Relaxed point defects in Sn3Si4Ge19 (C2)

Each is one defect in a periodic cell, named by the atoms that it adds and removes. Nearby atoms may have rearranged, and its site needn't be the most stable one. Unless it was free, the lattice is the bulk crystal's, which may come from another functional.

One Sn vacancy (Ge57Si12Sn8, charge +2), loosely relaxed in r2SCAN+rVV10:
77
Lattice="6.3864 -8.5715 0.0005 6.3864 8.5715 0.0005 -1.2764 0 16.6083" pbc="T T T"
Sn 6.408 -2.882 0.013
Sn 6.422 2.868 0.032
Ge 8.455 -4.38 0.696
Ge 2.05 -1.508 0.669
Ge 8.426 1.339 0.668
Si 10.221 2.84 1.244
Si 10.242 -2.848 1.279
Si 3.811 -0.006 1.352
Ge 5.707 -7.058 1.986
Ge 5.732 -1.328 1.997
Ge 5.696 4.386 2.037
Ge 7.61 -5.692 2.622
Ge 7.709 0.004 2.58
Ge 7.719 5.733 2.588
Ge 3.252 -4.258 3.063
Ge 9.679 -1.385 3.112
Ge 3.152 1.449 3.26
Si 5.025 -2.8 3.754
Si 11.566 0.024 3.812
Si 5.085 2.834 3.827
Ge 6.919 1.408 4.424
Ge 6.862 -4.243 4.457
Ge 0.709 -1.364 4.495
Sn 8.967 -2.861 5.129
Sn 8.95 2.873 5.124
Ge 4.361 -1.458 5.671
Ge 10.916 1.28 5.743
Ge 4.6 4.176 5.749
Ge 6.345 -5.76 6.306
Ge 6.26 0.02 6.341
Ge 6.402 5.759 6.405
Ge 1.951 1.393 6.814
Ge 8.228 -1.326 7.089
Ge 8.27 4.387 7.13
Ge 3.857 2.812 7.645
Ge 3.836 -2.822 7.665
Ge 10.217 0.003 7.704
Ge 5.779 -4.324 8.252
Ge 5.728 1.387 8.322
Ge 5.722 7.117 8.321
Ge 1.266 -0.01 8.787
Ge 7.606 -2.848 8.891
Ge 7.611 2.851 8.911
Ge 3.2 -1.324 9.505
Ge 9.582 1.538 9.497
Ge 3.174 4.365 9.471
Ge 5.123 -5.707 10.198
Ge 5.125 5.672 10.234
Ge 5.122 -0.014 10.271
Ge 0.555 1.309 10.785
Ge 6.923 -1.58 10.869
Ge 6.916 4.124 10.872
Sn 2.521 -2.874 11.489
Sn 8.915 -0.007 11.483
Sn 2.53 2.841 11.486
Ge 4.577 -4.317 12.181
Ge 4.569 1.399 12.237
Ge 4.574 7.108 12.165
Si 6.398 -2.88 12.821
Si 0.032 -0.022 12.768
Si 6.401 2.837 12.849
Ge 8.273 -4.228 13.53
Ge 1.878 -1.375 13.532
Ge 8.269 1.469 13.53
Ge 3.848 -5.733 14.032
Ge 3.844 5.714 14.048
Ge 3.827 -0.016 14.109
Ge 5.822 -7.068 14.571
Ge 5.812 -1.358 14.618
Ge 5.801 4.375 14.614
Si 1.302 -2.873 15.344
Si 7.685 -0.012 15.348
Si 1.301 2.843 15.349
Ge 3.112 -4.371 15.936
Ge 9.498 -1.5 15.945
Ge 3.096 1.384 16.018
Sn -1.238 -0.004 16.594

One Sn vacancy (Ge57Si12Sn8, charge -2, atomic moments summing to 1.2 μB), loosely relaxed in r2SCAN+rVV10:
77
Lattice="6.3864 -8.5715 0.0005 6.3864 8.5715 0.0005 -1.2764 0 16.6083" pbc="T T T"
Sn 6.392 -2.878 0.041
Sn 0.019 -0.004 0.019
Sn 6.37 2.864 0.046
Ge 8.416 -4.399 0.723
Ge 2.018 -1.536 0.712
Ge 8.399 1.348 0.687
Si 10.21 -2.871 1.298
Si 10.209 2.849 1.275
Si 3.766 0.012 1.394
Ge 5.688 -7.061 2.031
Ge 5.674 -1.338 2.022
Ge 5.689 4.368 2.065
Ge 7.665 -5.756 2.646
Ge 7.666 -0.009 2.595
Ge 7.622 5.779 2.676
Ge 3.203 -4.211 3.065
Ge 9.648 -1.367 3.115
Ge 3.113 1.305 3.447
Si 5.017 -2.803 3.823
Si 11.586 -0.067 3.808
Si 5.026 2.812 3.82
Ge 6.853 -4.277 4.443
Ge 6.904 1.429 4.441
Ge 0.946 -1.142 4.543
Sn 8.965 -2.892 5.125
Sn 8.967 2.872 5.129
Ge 4.249 -1.345 5.655
Ge 10.957 1.278 5.712
Ge 4.616 4.162 5.77
Ge 6.443 -5.81 6.331
Ge 6.26 -0.014 6.343
Ge 6.399 5.801 6.257
Ge 2.101 1.28 6.631
Ge 8.246 -1.305 7.075
Ge 8.262 4.436 7.108
Ge 3.877 -2.811 7.627
Ge 10.262 -0.004 7.685
Ge 3.813 2.813 7.65
Ge 5.777 -4.337 8.225
Ge 5.737 1.419 8.294
Ge 5.783 7.105 8.266
Ge 1.3 0.047 8.717
Ge 7.63 -2.858 8.871
Ge 7.633 2.861 8.884
Ge 3.203 -1.322 9.468
Ge 9.609 1.543 9.479
Ge 3.221 4.379 9.458
Ge 5.164 -5.711 10.201
Ge 5.136 -0.009 10.237
Ge 5.153 5.707 10.214
Ge 0.579 1.267 10.764
Ge 6.93 -1.587 10.852
Ge 6.931 4.127 10.861
Sn 2.535 -2.858 11.467
Sn 8.926 -0.008 11.468
Sn 2.531 2.855 11.463
Ge 4.578 -4.318 12.173
Ge 4.567 1.391 12.21
Ge 4.591 7.113 12.176
Si 6.4 -2.872 12.825
Si 0.032 0.002 12.778
Si 6.395 2.844 12.834
Ge 8.266 -4.243 13.53
Ge 1.871 -1.382 13.523
Ge 8.258 1.463 13.529
Ge 3.834 -5.722 14.041
Ge 3.815 -0.004 14.096
Ge 3.836 5.718 14.051
Ge 5.801 -7.07 14.595
Ge 5.789 -1.363 14.626
Ge 5.792 4.359 14.626
Si 1.279 -2.856 15.358
Si 7.667 -0.014 15.362
Si 1.283 2.851 15.364
Ge 3.085 -4.364 15.947
Ge 9.478 -1.51 15.965
Ge 3.061 1.345 16.024

One Sn vacancy (Ge57Si12Sn8, charge -4), loosely relaxed in r2SCAN+rVV10:
77
Lattice="6.3864 -8.5715 0.0005 6.3864 8.5715 0.0005 -1.2764 0 16.6083" pbc="T T T"
Sn 0.013 0 0.035
Sn 6.404 -2.872 0.053
Sn 6.379 2.885 0.058
Ge 8.413 -4.409 0.732
Ge 2.041 -1.512 0.708
Ge 8.402 1.356 0.692
Si 10.212 -2.868 1.297
Si 10.211 2.86 1.286
Si 3.786 0.052 1.391
Ge 5.7 -7.046 2.044
Ge 5.676 -1.34 2.032
Ge 5.707 4.393 2.093
Ge 7.667 -0.003 2.603
Ge 7.73 -5.795 2.653
Ge 7.652 5.816 2.692
Ge 3.224 -4.194 3.086
Ge 9.654 -1.36 3.119
Ge 3.098 1.179 3.516
Si 11.589 -0.055 3.822
Si 4.991 2.78 3.786
Si 5.042 -2.79 3.874
Ge 6.863 -4.293 4.415
Ge 6.89 1.429 4.451
Ge 0.964 -1.087 4.577
Sn 8.962 -2.897 5.128
Sn 8.958 2.866 5.132
Ge 4.096 -1.254 5.596
Ge 10.962 1.301 5.727
Ge 4.609 4.138 5.751
Ge 6.22 -0.069 6.317
Ge 6.399 5.795 6.252
Ge 6.481 -5.811 6.352
Ge 2.065 1.168 6.578
Ge 8.234 -1.297 7.072
Ge 8.284 4.447 7.111
Ge 3.914 -2.788 7.581
Ge 3.776 2.764 7.62
Ge 10.258 -0.011 7.683
Ge 5.754 -4.328 8.224
Ge 5.736 1.404 8.261
Ge 5.783 7.099 8.275
Ge 1.287 0.063 8.737
Ge 7.631 -2.866 8.869
Ge 7.625 2.86 8.872
Ge 3.205 -1.329 9.445
Ge 3.221 4.357 9.437
Ge 9.61 1.549 9.476
Ge 5.171 -5.706 10.208
Ge 5.137 -0.007 10.216
Ge 5.139 5.694 10.212
Ge 6.931 -1.584 10.844
Ge 0.563 1.249 10.793
Ge 6.936 4.128 10.857
Sn 2.537 -2.845 11.457
Sn 8.923 -0.004 11.464
Sn 2.525 2.851 11.457
Ge 4.576 -4.311 12.174
Ge 4.572 1.394 12.188
Ge 4.583 7.109 12.182
Si 6.4 -2.861 12.825
Si 0.024 -0.003 12.8
Si 6.395 2.848 12.83
Ge 8.257 -4.247 13.525
Ge 1.88 -1.379 13.526
Ge 8.261 1.47 13.525
Ge 3.836 -5.716 14.045
Ge 3.833 0.009 14.08
Ge 3.828 5.715 14.052
Ge 5.8 -7.069 14.611
Ge 5.793 -1.36 14.63
Ge 5.796 4.364 14.627
Si 1.285 -2.853 15.362
Si 7.669 -0.005 15.362
Si 1.293 2.852 15.366
Ge 3.094 -4.361 15.952
Ge 9.477 -1.506 15.966
Ge 3.083 1.345 16.01

One Sn vacancy (Ge57Si12Sn8, charge +1, atomic moments summing to 0.6 μB), loosely relaxed in r2SCAN+rVV10:
77
Lattice="6.3864 -8.5715 0.0005 6.3864 8.5715 0.0005 -1.2764 0 16.6083" pbc="T T T"
Sn 6.394 -2.883 0.024
Sn 6.397 2.862 0.036
Ge 8.439 -4.38 0.705
Ge 2.028 -1.528 0.689
Ge 8.413 1.342 0.673
Si 10.214 2.841 1.248
Si 10.231 -2.859 1.288
Si 3.778 -0.009 1.387
Ge 5.696 -7.063 1.996
Ge 5.705 -1.329 2.008
Ge 5.686 4.365 2.047
Ge 7.606 -5.702 2.628
Ge 7.693 0 2.584
Ge 7.669 5.736 2.62
Ge 3.227 -4.248 3.059
Ge 9.667 -1.377 3.11
Ge 3.119 1.422 3.344
Si 5.007 -2.8 3.772
Si 11.573 -0.011 3.804
Si 5.061 2.824 3.838
Ge 6.913 1.414 4.431
Ge 6.856 -4.247 4.461
Ge 0.816 -1.282 4.508
Sn 8.969 -2.87 5.124
Sn 8.957 2.87 5.124
Ge 4.347 -1.428 5.682
Ge 10.936 1.274 5.727
Ge 4.611 4.18 5.761
Ge 6.385 -5.787 6.309
Ge 6.404 5.774 6.341
Ge 6.266 0.017 6.351
Ge 2.047 1.372 6.728
Ge 8.239 -1.32 7.083
Ge 8.264 4.401 7.117
Ge 3.841 -2.825 7.659
Ge 10.236 0.005 7.697
Ge 3.855 2.828 7.655
Ge 5.792 -4.332 8.238
Ge 5.736 1.403 8.322
Ge 5.746 7.115 8.289
Ge 1.287 0.006 8.741
Ge 7.615 -2.846 8.883
Ge 7.623 2.856 8.901
Ge 3.203 -1.322 9.497
Ge 9.593 1.541 9.492
Ge 3.194 4.378 9.47
Ge 5.138 -5.706 10.196
Ge 5.146 5.688 10.222
Ge 5.126 -0.01 10.267
Ge 0.573 1.298 10.761
Ge 6.926 -1.582 10.866
Ge 6.922 4.122 10.869
Sn 2.524 -2.873 11.483
Sn 8.922 -0.01 11.477
Sn 2.531 2.853 11.479
Ge 4.579 -4.316 12.178
Ge 4.563 1.397 12.237
Ge 4.583 7.106 12.163
Si 6.398 -2.879 12.825
Si 0.034 -0.013 12.76
Si 6.399 2.837 12.846
Ge 8.271 -4.232 13.535
Ge 1.873 -1.378 13.528
Ge 8.264 1.462 13.529
Ge 3.842 -5.733 14.03
Ge 3.843 5.716 14.049
Ge 3.815 -0.014 14.116
Ge 5.817 -7.069 14.572
Ge 5.8 -1.359 14.625
Ge 5.795 4.367 14.618
Si 1.291 -2.869 15.348
Si 7.677 -0.015 15.355
Si 1.29 2.846 15.358
Ge 3.1 -4.37 15.935
Ge 9.491 -1.504 15.953
Ge 3.072 1.369 16.036
Sn -1.244 -0.005 16.599

One Sn vacancy (Ge57Si12Sn8, charge -1, atomic moments summing to 1.8 μB), loosely relaxed in r2SCAN+rVV10:
77
Lattice="6.3864 -8.5715 0.0005 6.3864 8.5715 0.0005 -1.2764 0 16.6083" pbc="T T T"
Sn 6.409 -2.877 0.032
Sn 0.027 -0.002 0.015
Sn 6.393 2.874 0.045
Ge 8.433 -4.395 0.713
Ge 2.046 -1.513 0.689
Ge 8.415 1.351 0.68
Si 10.227 -2.862 1.286
Si 10.217 2.856 1.27
Si 3.8 0.017 1.366
Ge 5.702 -7.049 2.018
Ge 5.699 -1.34 2.013
Ge 5.701 4.386 2.064
Ge 7.673 -5.744 2.633
Ge 7.683 0 2.588
Ge 7.68 5.773 2.635
Ge 3.239 -4.215 3.075
Ge 9.658 -1.377 3.111
Ge 3.127 1.312 3.383
Si 5.043 -2.797 3.816
Si 11.564 -0.017 3.812
Si 5.041 2.81 3.81
Ge 6.866 -4.277 4.438
Ge 6.906 1.424 4.435
Ge 0.83 -1.22 4.529
Sn 8.965 -2.884 5.128
Sn 8.958 2.874 5.126
Ge 4.255 -1.362 5.647
Ge 10.94 1.291 5.733
Ge 4.607 4.158 5.752
Ge 6.408 -5.782 6.331
Ge 6.258 -0.015 6.336
Ge 6.399 5.777 6.327
Ge 2.005 1.296 6.714
Ge 8.238 -1.312 7.08
Ge 8.274 4.42 7.117
Ge 3.871 -2.809 7.634
Ge 3.824 2.793 7.638
Ge 10.244 -0.003 7.694
Ge 5.764 -4.326 8.239
Ge 5.735 1.402 8.294
Ge 5.755 7.105 8.297
Ge 1.274 0.023 8.765
Ge 7.62 -2.86 8.877
Ge 7.623 2.86 8.892
Ge 3.2 -1.326 9.476
Ge 9.598 1.543 9.487
Ge 3.194 4.358 9.453
Ge 5.149 -5.708 10.204
Ge 5.13 -0.012 10.241
Ge 5.132 5.68 10.218
Ge 0.561 1.276 10.785
Ge 6.925 -1.588 10.855
Ge 6.928 4.127 10.866
Sn 2.531 -2.857 11.475
Sn 8.917 -0.008 11.473
Sn 2.527 2.846 11.471
Ge 4.576 -4.316 12.176
Ge 4.57 1.395 12.208
Ge 4.577 7.104 12.168
Si 6.4 -2.873 12.825
Si 0.023 -0.009 12.781
Si 6.397 2.842 12.837
Ge 8.267 -4.241 13.529
Ge 1.875 -1.375 13.526
Ge 8.264 1.47 13.53
Ge 3.839 -5.719 14.043
Ge 3.838 5.714 14.048
Ge 3.826 -0.002 14.091
Ge 5.805 -7.069 14.592
Ge 5.799 -1.358 14.622
Ge 5.797 4.365 14.622
Si 1.29 -2.859 15.35
Si 7.676 -0.01 15.357
Si 1.292 2.847 15.358
Ge 3.099 -4.359 15.947
Ge 9.491 -1.504 15.956
Ge 3.083 1.36 16.01

One Sn vacancy (Ge57Si12Sn8, charge -3, atomic moments summing to 0.6 μB), loosely relaxed in r2SCAN+rVV10:
77
Lattice="6.3864 -8.5715 0.0005 6.3864 8.5715 0.0005 -1.2764 0 16.6083" pbc="T T T"
Sn 6.415 -2.886 0.047
Sn 0.013 -0.002 0.028
Sn 6.385 2.887 0.053
Ge 8.421 -4.423 0.738
Ge 2.042 -1.508 0.705
Ge 8.408 1.359 0.685
Si 10.213 -2.877 1.292
Si 10.216 2.864 1.278
Si 3.794 0.053 1.364
Ge 5.697 -7.054 2.039
Ge 5.69 -1.326 2.007
Ge 5.708 4.389 2.085
Ge 7.683 -0.003 2.592
Ge 7.723 -5.812 2.663
Ge 7.643 5.825 2.687
Ge 3.213 -4.191 3.073
Ge 9.656 -1.374 3.113
Ge 3.139 1.163 3.503
Si 5.031 -2.781 3.828
Si 11.579 -0.058 3.816
Si 5.004 2.783 3.783
Ge 6.865 -4.294 4.429
Ge 6.909 1.441 4.429
Ge 0.944 -1.1 4.587
Sn 8.965 -2.9 5.124
Sn 8.965 2.881 5.129
Ge 4.208 -1.269 5.619
Ge 10.947 1.283 5.723
Ge 4.604 4.128 5.751
Ge 6.462 -5.834 6.332
Ge 6.266 -0.014 6.326
Ge 6.375 5.8 6.258
Ge 2.069 1.148 6.629
Ge 8.24 -1.313 7.075
Ge 8.264 4.452 7.104
Ge 3.882 -2.776 7.59
Ge 3.772 2.763 7.623
Ge 10.247 -0.007 7.692
Ge 5.768 -4.337 8.209
Ge 5.738 1.42 8.28
Ge 5.764 7.096 8.285
Ge 1.266 0.057 8.763
Ge 7.627 -2.87 8.874
Ge 7.626 2.875 8.877
Ge 3.214 4.347 9.448
Ge 3.199 -1.316 9.462
Ge 9.599 1.552 9.48
Ge 5.155 -5.699 10.203
Ge 5.138 -0.004 10.222
Ge 5.129 5.69 10.221
Ge 6.928 -1.586 10.847
Ge 0.55 1.261 10.8
Ge 6.932 4.134 10.863
Sn 2.533 -2.845 11.465
Sn 8.919 -0.002 11.466
Sn 2.52 2.845 11.469
Ge 4.571 -4.307 12.175
Ge 4.573 1.394 12.195
Ge 4.574 7.108 12.184
Si 6.398 -2.865 12.825
Si 0.012 -0.001 12.801
Si 6.396 2.85 12.833
Ge 8.256 -4.245 13.529
Ge 1.873 -1.369 13.525
Ge 8.259 1.47 13.526
Ge 3.835 -5.716 14.041
Ge 3.833 0.004 14.078
Ge 3.827 5.714 14.054
Ge 5.797 -7.067 14.611
Ge 5.795 -1.36 14.631
Ge 5.797 4.368 14.626
Si 1.286 -2.849 15.357
Si 7.672 -0.005 15.36
Si 1.291 2.849 15.364
Ge 3.096 -4.355 15.946
Ge 9.477 -1.508 15.967
Ge 3.09 1.355 15.996

One Ge vacancy (Ge56Si12Sn9, charge +2), relaxed in r2SCAN+rVV10:
77
Lattice="6.3864 -8.5715 0.0005 6.3864 8.5715 0.0005 -1.2764 0 16.6083" pbc="T T T"
Sn 6.378 -2.847 0.011
Sn 6.41 2.885 0.031
Ge 8.422 -4.339 0.638
Ge 2.036 -1.492 0.677
Ge 8.419 1.356 0.657
Si 10.237 -2.857 1.244
Si 10.214 2.865 1.242
Si 3.786 0.013 1.387
Ge 5.708 -7.038 1.969
Ge 5.703 -1.321 2.02
Ge 5.73 4.435 2.031
Ge 7.631 -5.654 2.554
Ge 7.693 0.003 2.557
Ge 7.702 5.804 2.641
Ge 3.24 -4.224 3.074
Ge 9.642 -1.389 3.068
Ge 3.135 1.518 3.258
Si 4.991 -2.762 3.818
Si 11.496 0.018 3.764
Si 5.106 2.834 3.756
Ge 6.862 -4.247 4.425
Ge 6.925 1.396 4.407
Ge 0.623 -1.291 4.545
Sn 8.978 -2.879 5.091
Sn 8.946 2.883 5.116
Ge 10.922 1.26 5.726
Ge 4.589 4.133 5.685
Ge 4.401 -1.422 5.773
Sn 2.3 0.633 5.903
Ge 6.429 -5.851 6.26
Ge 6.35 -0.024 6.343
Ge 6.361 5.731 6.375
Ge 8.288 -1.355 7.08
Ge 8.272 4.393 7.122
Ge 3.871 2.697 7.537
Ge 3.908 -2.902 7.668
Ge 10.243 -0.014 7.697
Ge 5.86 -4.42 8.225
Ge 5.763 1.327 8.306
Ge 5.719 7.072 8.311
Ge 1.318 -0.116 8.743
Ge 7.636 -2.878 8.87
Ge 7.615 2.864 8.903
Ge 3.183 4.27 9.377
Ge 3.267 -1.399 9.501
Ge 9.586 1.523 9.481
Ge 5.149 -5.747 10.189
Ge 5.115 5.614 10.22
Ge 5.154 -0.045 10.273
Ge 0.595 1.249 10.72
Ge 6.952 -1.618 10.857
Ge 6.913 4.105 10.878
Sn 2.518 -2.9 11.513
Sn 8.909 -0.012 11.467
Sn 2.528 2.831 11.452
Ge 4.556 7.085 12.135
Ge 4.598 -4.337 12.156
Ge 4.555 1.388 12.223
Si 0.022 -0.055 12.73
Si 6.394 -2.88 12.821
Si 6.39 2.82 12.848
Ge 8.271 -4.238 13.5
Ge 1.869 -1.37 13.535
Ge 8.265 1.461 13.519
Ge 3.837 -5.734 14.019
Ge 3.834 5.705 14.035
Ge 3.814 -0.001 14.109
Ge 5.819 -7.072 14.532
Ge 5.793 -1.347 14.612
Ge 5.793 4.377 14.6
Si 7.675 -0.009 15.34
Si 1.292 2.842 15.319
Si 1.288 -2.876 15.351
Ge 3.108 -4.362 15.921
Ge 9.494 -1.492 15.924
Ge 3.077 1.389 16.036
Sn -1.25 0.006 16.568

One Ge vacancy (Ge56Si12Sn9, charge -2), loosely relaxed in r2SCAN+rVV10:
77
Lattice="6.3864 -8.5715 0.0005 6.3864 8.5715 0.0005 -1.2764 0 16.6083" pbc="T T T"
Sn 6.365 -2.827 0.026
Sn 6.383 2.899 0.044
Ge 8.389 -4.352 0.651
Ge 2.026 -1.487 0.7
Ge 8.398 1.365 0.674
Si 10.2 -2.853 1.255
Si 10.204 2.876 1.273
Si 3.752 0.07 1.4
Ge 5.689 -7.045 2
Ge 5.651 -1.289 2.027
Ge 5.709 4.439 2.052
Ge 7.627 -5.65 2.573
Ge 7.652 0.013 2.579
Ge 7.67 5.824 2.668
Ge 3.217 -4.19 3.102
Ge 9.598 -1.387 3.08
Ge 3.112 1.504 3.342
Si 11.464 -0.028 3.773
Si 5.058 2.874 3.778
Si 4.986 -2.718 3.852
Ge 6.813 -4.218 4.412
Ge 6.884 1.422 4.432
Ge 0.634 -1.237 4.561
Sn 8.965 -2.904 5.111
Sn 8.944 2.86 5.13
Ge 10.918 1.276 5.716
Ge 4.334 -1.357 5.813
Ge 4.596 4.122 5.766
Sn 2.252 0.656 5.921
Ge 6.528 -5.922 6.192
Ge 6.354 5.732 6.335
Ge 6.34 -0.023 6.375
Ge 8.286 -1.34 7.078
Ge 8.292 4.415 7.108
Ge 3.785 2.613 7.52
Ge 3.962 -2.926 7.669
Ge 10.285 -0.045 7.685
Ge 5.868 -4.467 8.177
Ge 5.781 1.408 8.305
Ge 5.779 7.048 8.327
Ge 1.351 -0.064 8.606
Ge 7.655 -2.916 8.856
Ge 7.666 2.849 8.891
Ge 3.215 4.247 9.364
Ge 3.253 -1.393 9.476
Ge 9.634 1.514 9.467
Ge 5.213 -5.777 10.176
Ge 5.164 -0.034 10.231
Ge 5.119 5.597 10.197
Ge 0.626 1.18 10.69
Ge 6.954 -1.617 10.831
Ge 6.956 4.107 10.866
Sn 2.527 2.816 11.431
Sn 2.566 -2.891 11.476
Sn 8.941 -0.031 11.452
Ge 4.617 -4.357 12.146
Ge 4.593 7.062 12.135
Ge 4.579 1.388 12.196
Si 0.054 -0.047 12.722
Si 6.408 -2.879 12.81
Si 6.411 2.831 12.831
Ge 8.276 -4.255 13.492
Ge 1.895 -1.398 13.522
Ge 8.277 1.454 13.508
Ge 3.853 -5.735 14.024
Ge 3.838 5.708 14.029
Ge 3.816 0.019 14.092
Ge 5.823 -7.097 14.54
Ge 5.786 -1.345 14.606
Ge 5.8 4.365 14.614
Si 7.67 -0.002 15.345
Si 1.276 2.856 15.322
Si 1.289 -2.854 15.358
Ge 3.099 -4.364 15.934
Ge 9.478 -1.504 15.932
Ge 3.062 1.381 16.024
Sn -1.269 0.01 16.592

One Ge vacancy (Ge56Si12Sn9, charge -4), loosely relaxed in r2SCAN+rVV10:
77
Lattice="6.3864 -8.5715 0.0005 6.3864 8.5715 0.0005 -1.2764 0 16.6083" pbc="T T T"
Sn 6.386 -8.559 0.011
Sn 6.391 -2.854 0.013
Sn 6.377 2.869 0.014
Ge 8.404 -4.376 0.685
Ge 2.024 -1.502 0.683
Ge 8.401 1.355 0.681
Si 10.206 -2.856 1.281
Si 3.813 0.021 1.308
Si 10.213 2.854 1.287
Ge 5.704 -7.06 2.034
Ge 5.684 -1.345 2.02
Ge 5.701 4.381 2.035
Ge 7.678 -5.707 2.611
Ge 7.661 -0.002 2.59
Ge 7.664 5.744 2.611
Ge 3.23 -4.228 3.109
Ge 9.618 -1.384 3.117
Ge 3.194 1.412 3.207
Si 5.094 -2.853 3.819
Si 11.488 -0.023 3.824
Si 5.062 2.851 3.81
Ge 6.853 -4.361 4.501
Ge 6.909 1.417 4.451
Ge 6.999 7.195 4.48
Sn 8.949 -2.919 5.132
Sn 8.999 2.833 5.165
Sn 2.429 0.312 5.561
Ge 4.436 -1.504 5.717
Ge 11.041 1.319 5.785
Ge 4.528 4.054 5.84
Ge 6.763 -6.006 6.445
Ge 6.318 -0.032 6.381
Ge 6.303 5.713 6.358
Ge 8.274 -1.33 7.103
Ge 8.28 4.438 7.107
Ge 3.493 2.547 7.577
Ge 3.915 -2.854 7.715
Ge 10.278 -0.029 7.695
Ge 5.79 -4.406 8.201
Ge 5.668 1.459 8.264
Ge 5.852 7.168 8.329
Ge 1.349 0.301 8.505
Ge 7.632 -2.904 8.89
Ge 7.617 2.849 8.867
Ge 3.15 -1.229 9.423
Ge 3.249 4.317 9.376
Ge 9.617 1.552 9.472
Ge 5.195 -5.725 10.22
Ge 5.15 -0.009 10.198
Ge 5.128 5.695 10.197
Ge 6.935 -1.584 10.838
Ge 0.577 1.194 10.758
Ge 6.941 4.144 10.843
Sn 2.537 -2.814 11.418
Sn 2.507 2.854 11.423
Sn 8.929 -0.007 11.454
Ge 4.57 -4.292 12.152
Ge 4.569 1.411 12.155
Ge 4.595 7.111 12.175
Si 6.402 -2.859 12.815
Si 0.025 0.012 12.802
Si 6.4 2.852 12.807
Ge 8.259 -4.25 13.501
Ge 1.872 -1.382 13.512
Ge 8.262 1.477 13.51
Ge 3.828 -5.695 14.028
Ge 3.83 0.012 14.033
Ge 3.82 5.717 14.035
Ge 5.791 -7.051 14.597
Ge 5.792 -1.341 14.603
Ge 5.792 4.37 14.603
Si 1.285 -2.854 15.348
Si 7.671 0.003 15.347
Si 1.284 2.862 15.342
Ge 3.085 -4.364 15.95
Ge 9.474 -1.505 15.949
Ge 3.079 1.349 15.954

One Ge vacancy (Ge56Si12Sn9, charge +1, atomic moments summing to 0.6 μB), relaxed in r2SCAN+rVV10:
77
Lattice="6.3864 -8.5715 0.0005 6.3864 8.5715 0.0005 -1.2764 0 16.6083" pbc="T T T"
Sn 6.375 -2.848 0.018
Sn 6.399 2.887 0.037
Ge 8.417 -4.347 0.645
Ge 2.026 -1.497 0.685
Ge 8.41 1.359 0.662
Si 10.226 -2.859 1.248
Si 10.208 2.867 1.25
Si 3.774 0.015 1.397
Ge 5.694 -7.047 1.974
Ge 5.692 -1.321 2.027
Ge 5.719 4.427 2.038
Ge 7.617 -5.662 2.564
Ge 7.683 0.002 2.562
Ge 7.686 5.806 2.649
Ge 3.23 -4.216 3.082
Ge 9.628 -1.392 3.07
Ge 3.128 1.516 3.277
Si 4.99 -2.758 3.834
Si 11.484 -0.006 3.759
Si 5.094 2.839 3.772
Ge 6.86 -4.248 4.429
Ge 6.918 1.398 4.413
Ge 0.635 -1.267 4.545
Sn 8.983 -2.892 5.097
Sn 8.944 2.88 5.121
Ge 10.912 1.258 5.715
Ge 4.595 4.12 5.723
Ge 4.397 -1.399 5.783
Sn 2.28 0.629 5.912
Ge 6.439 -5.88 6.252
Ge 6.354 5.728 6.339
Ge 6.354 -0.02 6.356
Ge 8.289 -1.356 7.078
Ge 8.273 4.404 7.116
Ge 3.821 2.658 7.53
Ge 3.913 -2.9 7.668
Ge 10.246 -0.016 7.692
Ge 5.864 -4.426 8.21
Ge 5.771 1.363 8.306
Ge 5.727 7.065 8.289
Ge 1.319 -0.113 8.712
Ge 7.645 -2.885 8.869
Ge 7.631 2.86 8.896
Ge 3.203 4.269 9.369
Ge 3.277 -1.389 9.491
Ge 9.602 1.529 9.479
Ge 5.17 -5.747 10.186
Ge 5.121 5.624 10.21
Ge 5.164 -0.031 10.26
Ge 0.614 1.244 10.708
Ge 6.955 -1.614 10.852
Ge 6.927 4.111 10.869
Sn 2.541 2.839 11.446
Sn 2.527 -2.892 11.504
Sn 8.919 -0.012 11.463
Ge 4.569 7.087 12.132
Ge 4.603 -4.335 12.153
Ge 4.564 1.385 12.222
Si 0.036 -0.045 12.723
Si 6.399 -2.877 12.82
Si 6.397 2.828 12.841
Ge 8.275 -4.241 13.501
Ge 1.876 -1.377 13.531
Ge 8.268 1.462 13.517
Ge 3.842 -5.731 14.019
Ge 3.838 5.709 14.031
Ge 3.814 0.003 14.112
Ge 5.822 -7.076 14.529
Ge 5.792 -1.347 14.615
Ge 5.793 4.372 14.605
Si 7.674 -0.006 15.342
Si 1.289 2.845 15.324
Si 1.285 -2.87 15.353
Ge 3.103 -4.363 15.925
Ge 9.49 -1.495 15.926
Ge 3.072 1.382 16.04
Sn -1.255 0.01 16.568
